Relaxed surfaces of CsMn4BiTe3 (Amm2)

Miller indices refer to the conventional cell with roughly a = 6.2 Å, b = 6.3 Å, c = 16.0 Å. A slab's termination, or an adsorbate's site, needn't be the most stable one. Unless it was free, the lattice is the bulk crystal's, which may come from another functional.

A (001) slab (4 Bi, 4 Cs, 16 Mn and 12 Te atoms), relaxed in r2SCAN+rVV10 with the first 10 atoms held:
36
Lattice="8.7599 0 0 0.0936 8.7594 0 0 0 32.6233" pbc="T T F"
Te 2.213 2.19 13.803
Te 6.64 6.57 13.803
Bi 6.593 2.19 14.046
Bi 2.26 6.57 14.046
Cs 4.38 0 16.312
Cs 0.047 4.38 16.312
Te 2.213 2.19 18.717
Te 6.593 2.19 18.704
Te 2.26 6.57 18.704
Te 6.64 6.57 18.717
Cs 6.64 6.57 8.532
Te 0.011 0.011 10.581
Te 4.364 0.015 10.596
Te 0.063 4.364 10.596
Te 4.416 4.369 10.581
Mn 6.575 0.066 12.247
Mn 6.611 4.314 12.247
Mn 0.136 6.575 12.247
Mn 4.384 6.564 12.247
Mn 4.471 2.198 12.253
Mn 8.716 2.182 12.253
Mn 2.246 4.447 12.254
Mn 2.274 8.692 12.254
Mn 6.653 0.007 20.379
Mn 8.776 2.131 20.365
Mn 4.411 2.248 20.365
Mn 2.295 4.386 20.365
Mn 6.534 4.373 20.379
Mn 4.443 6.487 20.379
Mn 0.078 6.652 20.379
Mn 2.225 8.753 20.365
Te 4.378 0.002 21.915
Te 0.048 4.378 21.915
Bi 0.043 0.042 22.174
Bi 4.383 4.338 22.174
Cs 6.64 6.57 24.156

A (110) slab (5 Bi, 5 Cs, 20 Mn and 15 Te atoms), relaxed in r2SCAN+rVV10 with the first 9 atoms held:
45
Lattice="8.7599 0 0 0 16.2433 0 0 0 25.2727" pbc="T T F"
Te 6.64 1.647 12.636
Te 2.26 1.66 12.636
Bi 2.26 6.319 12.636
Te 6.64 6.561 12.636
Mn 0.137 8.115 12.644
Mn 4.383 8.115 12.629
Cs 6.64 12.174 12.636
Mn 4.442 16.237 12.57
Mn 0.078 16.237 12.703
Te 2.156 6.849 7.971
Te 2.23 1.636 8.174
Te 6.638 1.708 8.249
Bi 6.584 6.295 8.165
Cs 2.219 12.018 8.423
Mn 0.036 0.286 8.542
Mn 8.618 8.006 8.464
Mn 4.45 0.302 8.634
Mn 4.489 7.871 8.57
Mn 6.605 8.066 10.35
Mn 2.291 0.036 10.415
Mn 6.589 0.031 10.42
Cs 0.127 4.174 10.351
Mn 2.206 8.084 10.44
Bi 4.437 14.46 10.424
Te 0.064 14.647 10.45
Te 0.016 9.817 10.497
Te 4.421 9.799 10.484
Mn 2.315 8.084 14.832
Te 0.099 9.799 14.788
Te 4.505 9.817 14.775
Bi 0.083 14.46 14.849
Te 4.456 14.647 14.823
Mn 2.229 0.036 14.857
Mn 6.691 0.031 14.852
Cs 4.393 4.174 14.922
Mn 6.675 8.066 14.923
Mn 0.07 0.302 16.639
Mn 4.485 0.286 16.731
Mn 0.031 7.871 16.703
Mn 4.662 8.006 16.808
Cs 2.301 12.018 16.85
Te 6.642 1.708 17.024
Te 2.29 1.636 17.099
Bi 6.696 6.295 17.108
Te 2.365 6.849 17.301

A (001) slab (2 Bi, 2 Cs, 8 Mn and 6 Te atoms), relaxed in r2SCAN+rVV10 with the first 7 atoms held:
18
Lattice="6.161 0 0 0 6.2271 0 0 0 30.2308" pbc="T T F"
Cs 3.08 3.114 13.919
Te 3.08 0 16.312
Te 0 3.114 16.324
Mn 1.499 1.504 17.978
Mn 4.662 1.504 17.978
Mn 1.499 4.723 17.978
Mn 4.662 4.723 17.978
Te 0 0 8.36
Te 3.08 3.114 8.371
Mn 1.565 1.524 9.991
Mn 4.596 1.524 9.991
Mn 1.565 4.703 9.991
Mn 4.596 4.703 9.991
Te 0 3.114 11.599
Bi 3.08 0 11.792
Te 3.08 3.114 19.547
Bi 0 0 19.785
Cs 0 3.114 21.773

A (113) slab (4 Bi, 4 Cs, 16 Mn and 12 Te atoms), relaxed in r2SCAN+rVV10 with the first 18 atoms held:
36
Lattice="8.7599 0 0 2.2601 10.446 0 0 0 28.3555" pbc="T T F"
Mn 4.29 4.938 11.607
Mn 8.803 4.947 11.595
Te 4.333 2.269 12.255
Te 8.713 2.279 12.263
Cs 4.38 9.478 12.453
Te 6.546 6.151 12.578
Bi 2.167 6.339 12.731
Mn 2.151 3.607 13.252
Mn 6.515 3.523 13.355
Mn 4.376 2.193 15
Mn 8.623 2.183 15.012
Te 2.167 9.961 15.66
Te 6.546 9.971 15.668
Cs 8.713 6.724 15.858
Te 2.12 3.396 15.983
Bi 6.5 3.585 16.136
Mn 6.484 0.853 16.657
Mn 2.088 0.769 16.76
Mn 4.467 7.636 8.435
Mn 8.708 7.684 8.61
Te 4.364 4.97 8.871
Te 8.769 4.997 8.868
Te 2.241 8.913 9.036
Cs 6.589 1.71 9.056
Bi 6.54 9.113 9.245
Mn 6.555 6.368 9.827
Mn 2.199 6.309 9.93
Mn 2.191 9.908 18.406
Mn 6.477 9.908 18.419
Te 2.119 7.232 19.148
Cs 4.267 4.037 19.168
Te 6.537 7.223 19.15
Te 6.464 0.715 19.416
Bi 2.052 0.87 19.566
Mn 4.333 8.598 19.675
Mn 8.704 8.534 19.799

A (111) slab (3 Bi, 3 Cs, 12 Mn and 9 Te atoms), relaxed in r2SCAN+rVV10 with the first 9 atoms held:
27
Lattice="8.6862 0 0 2.1849 8.483 0 0 0 27.8532" pbc="T T F"
Te 6.041 3.015 12.419
Te 7.146 7.254 12.422
Mn 8.161 4.722 12.788
Mn 7.039 0.505 12.917
Cs 3.804 5.877 13.91
Mn 7.039 2.713 14.96
Mn 8.161 7.085 14.974
Bi 8.187 0.225 15.435
Te 9.053 4.525 15.371
Te 7.113 2.696 8.12
Te 8.169 6.989 8.133
Mn 7.791 0.269 8.797
Mn 8.836 4.547 8.889
Cs 3.806 1.309 9.725
Mn 8.117 2.515 10.691
Mn 9.176 6.674 10.686
Bi 1.662 4.164 11.14
Te 2.567 8.444 11.126
Te 6.035 7.672 16.5
Te 5.054 3.462 16.69
Mn 5.872 0.886 17.004
Mn 7.09 5.291 17.17
Mn 9.149 7.001 17.864
Mn 7.212 2.933 18.375
Cs 2.237 1.657 19.026
Bi 8.531 4.963 19.548
Te 6.804 0.622 19.555
